Relaxed surfaces of AuCo15Ga16 (Fm-3m)

Miller indices refer to the conventional cell with roughly a = 11.5 Å. A slab's termination, or an adsorbate's site, needn't be the most stable one. Unless it was free, the lattice is the bulk crystal's, which may come from another functional.

A (110) slab (3 Au, 45 Co and 48 Ga atoms, net moment 1.4 μB), relaxed in r2SCAN with the first 32 atoms held:
96
Lattice="8.1282 0 0 0 11.6296 0 0 0 24.4757" pbc="T T F"
Co 3.968 0 11.175
Co 8.032 0 11.175
Ga 1.953 1.441 11.173
Ga 5.984 1.441 11.177
Co 3.968 2.926 11.175
Co 8.032 2.907 11.175
Ga 1.84 4.292 11.175
Ga 6.097 4.292 11.175
Au 3.968 5.815 11.175
Co 8.032 5.815 11.175
Ga 1.84 7.338 11.175
Ga 6.097 7.338 11.175
Co 3.968 8.703 11.175
Co 8.032 8.722 11.175
Ga 1.953 10.189 11.173
Ga 5.984 10.189 11.177
Ga 7.987 1.523 13.11
Ga 7.987 10.107 13.11
Co 1.875 0 13.219
Co 5.965 0 13.22
Ga 3.923 1.441 13.19
Co 1.888 2.907 13.206
Co 5.952 2.907 13.206
Ga 7.982 4.374 13.223
Co 1.902 5.815 13.193
Co 5.94 5.815 13.193
Ga 7.982 7.255 13.223
Co 1.888 8.722 13.206
Co 5.952 8.722 13.206
Ga 3.923 10.189 13.19
Ga 3.918 4.292 13.303
Ga 3.918 7.338 13.303
Au 8.067 0 6.772
Ga 2.045 1.524 6.986
Ga 5.952 1.506 7.011
Ga 1.952 4.355 7.035
Ga 6.043 4.37 7.028
Ga 1.952 7.275 7.035
Ga 6.043 7.26 7.028
Ga 2.045 10.106 6.986
Ga 5.952 10.124 7.011
Co 4.014 2.922 7.092
Co 4.014 8.708 7.092
Co 3.981 0 7.187
Co 8.059 2.87 7.182
Co 3.984 5.815 7.167
Co 8.064 5.815 7.181
Co 8.059 8.76 7.182
Ga 4.009 4.267 9.04
Ga 4.009 7.362 9.04
Ga 4.008 1.462 9.139
Ga 8.072 4.354 9.137
Ga 8.072 7.275 9.137
Ga 4.008 10.167 9.139
Co 2.012 0 9.178
Co 6.031 0 9.182
Ga 8.075 1.439 9.176
Co 1.963 2.879 9.175
Co 6.055 2.877 9.179
Co 2.002 5.815 9.195
Co 6.031 5.815 9.197
Co 1.963 8.75 9.175
Co 6.055 8.752 9.179
Ga 8.075 10.191 9.176
Co 3.859 0 15.197
Ga 1.942 1.518 15.243
Ga 5.802 1.509 15.247
Co 7.93 2.88 15.197
Ga 1.826 4.375 15.23
Ga 5.924 4.368 15.23
Co 3.874 5.815 15.2
Co 7.933 5.815 15.218
Ga 1.826 7.254 15.23
Ga 5.924 7.262 15.23
Co 7.93 8.749 15.197
Ga 1.942 10.112 15.243
Ga 5.802 10.121 15.247
Au 7.945 0 15.278
Co 3.866 2.946 15.251
Co 3.866 8.684 15.251
Co 1.813 0 17.248
Co 5.938 0 17.216
Co 1.85 2.931 17.226
Co 5.89 2.928 17.221
Co 1.821 5.815 17.2
Co 5.92 5.815 17.195
Co 1.85 8.699 17.226
Co 5.89 8.701 17.221
Ga 3.87 4.397 17.349
Ga 3.87 7.233 17.349
Ga 3.878 1.439 17.353
Ga 7.939 4.356 17.369
Ga 7.939 7.273 17.369
Ga 3.878 10.19 17.353
Ga 7.932 1.557 17.571
Ga 7.932 10.073 17.571

A (111) slab (2 Au, 30 Co and 32 Ga atoms, net moment 2.7 μB), relaxed in r2SCAN with the first 20 atoms held:
64
Lattice="8.1282 0 0 -3.9683 7.0936 0 0 0 27.542" pbc="T T F"
Co -1.875 3.498 12.117
Co 2.163 3.498 12.117
Co -3.873 7.037 12.106
Co 0.192 7.022 12.117
Ga 0.141 2.187 12.899
Ga 4.206 2.3 12.917
Ga -1.937 5.902 12.899
Ga 2.32 5.903 12.899
Co 2.176 1.107 13.771
Co 6.24 1.107 13.771
Au 0.192 4.654 13.771
Co 4.256 4.654 13.771
Ga 4.21 0.028 14.643
Ga 2.32 3.406 14.643
Ga 6.191 3.406 14.643
Ga -3.822 7.008 14.625
Co 0.192 2.286 15.425
Co 4.256 2.271 15.436
Co -1.78 5.81 15.425
Co 2.258 5.81 15.425
Au 0.055 0.043 7.191
Co 0.2 7.033 7.399
Ga -1.891 5.699 7.825
Ga 2.201 5.66 7.812
Ga 4.164 2.411 7.93
Ga 0.098 2.49 7.877
Co 2.13 1.104 8.744
Co 6.125 1.079 8.747
Co 0.141 4.763 8.714
Co 4.206 4.695 8.818
Ga -1.908 3.485 9.508
Ga 2.159 3.495 9.528
Ga -3.901 7.045 9.728
Ga 0.159 7.068 9.747
Co 0.108 2.332 10.405
Co -1.886 5.846 10.445
Co 4.173 2.349 10.457
Co 2.191 5.85 10.45
Ga 0.148 4.661 11.117
Ga 2.14 1.152 11.241
Ga 6.191 1.151 11.24
Ga 4.214 4.657 11.263
Ga 2.212 1.086 16.287
Ga 6.293 1.088 16.287
Ga 4.306 4.631 16.302
Ga 0.245 4.606 16.451
Co -1.802 3.407 17.11
Co 2.274 3.405 17.11
Co -3.78 7.017 17.073
Co 0.29 7.006 17.079
Ga -1.754 5.802 17.798
Ga 2.324 5.798 17.803
Ga 4.285 2.261 18.035
Ga 0.22 2.264 18.061
Co 2.235 1.016 18.739
Co 6.298 1.016 18.746
Co 4.357 4.693 18.791
Co 0.306 4.703 18.901
Ga -1.807 3.342 19.626
Ga 2.332 3.33 19.627
Ga 0.185 0.048 19.692
Ga 4.25 0.078 19.715
Co -1.776 5.805 20.139
Co 2.283 5.796 20.149
